Relaxed structures: P42/mnm MgF2(100) on P-4m2 Si3Ge(112) [diamond structure (110)]

3 cells of MgF2(100) on 1 of Si3Ge(112), with [01-1] along [1-10]; the film is strained by +4.5% and −2.5% in the plane and −0.3% along its normal. The learned potential PET-MAD placed the film on the substrate, for up to three pairs of terminations. DFT then relaxed up to 6 Å on each side of the interface, with the rest of the substrate held and the rest of the film rigid, and the same atoms of each slab alone.

The strained slab of P42/mnm MgF2(100) alone (48 F and 24 Mg atoms), relaxed in r2SCAN+rVV10:
72
Lattice="5.4703 0 0 0 7.7543 0 0 0 32" pbc="T T F"
F 0.024 1.529 7.006
F 3.67 4.113 7.006
F 1.847 6.698 7.006
Mg 4.078 2.465 7.924
Mg 2.255 5.05 7.924
Mg 0.431 7.635 7.924
F 4.122 0.558 8.765
F 2.299 3.143 8.765
F 0.475 5.728 8.765
F 1.434 0.592 9.415
F 5.08 3.176 9.415
F 3.257 5.761 9.415
Mg 1.284 2.423 10.263
Mg 4.931 5.008 10.263
Mg 3.107 7.592 10.263
F 2.938 1.655 11.134
F 1.115 4.24 11.134
F 4.761 6.825 11.134
F 0.201 1.654 11.698
F 3.848 4.239 11.698
F 2.024 6.824 11.698
Mg 4.022 2.425 12.573
Mg 2.198 5.01 12.573
Mg 0.375 7.595 12.573
F 4.207 0.616 13.45
F 2.384 3.2 13.45
F 0.56 5.785 13.45
F 1.472 0.616 13.979
F 5.119 3.201 13.979
F 3.295 5.786 13.979
Mg 1.287 2.425 14.858
Mg 4.934 5.01 14.858
Mg 3.111 7.595 14.858
F 2.925 1.65 15.736
F 1.102 4.235 15.736
F 4.749 6.82 15.736
F 0.192 1.652 16.267
F 3.838 4.237 16.267
F 2.015 6.822 16.267
Mg 4.022 2.425 17.144
Mg 2.198 5.01 17.144
Mg 0.375 7.595 17.144
F 4.207 0.616 18.021
F 2.384 3.2 18.021
F 0.56 5.785 18.021
F 1.472 0.616 18.551
F 5.119 3.201 18.551
F 3.295 5.786 18.551
Mg 1.287 2.425 19.429
Mg 4.934 5.01 19.429
Mg 3.111 7.595 19.429
F 2.935 1.655 20.304
F 1.112 4.239 20.304
F 4.759 6.824 20.304
F 0.205 1.657 20.864
F 3.852 4.242 20.864
F 2.028 6.827 20.864
Mg 4.022 2.425 21.733
Mg 2.199 5.01 21.733
Mg 0.376 7.594 21.733
F 4.173 0.594 22.59
F 2.349 3.179 22.59
F 0.526 5.764 22.59
F 1.388 0.563 23.235
F 5.035 3.148 23.235
F 3.212 5.732 23.235
Mg 1.343 2.467 24.078
Mg 4.99 5.051 24.078
Mg 3.166 7.636 24.078
F 2.75 1.524 25.011
F 0.926 4.109 25.011
F 4.573 6.693 25.011
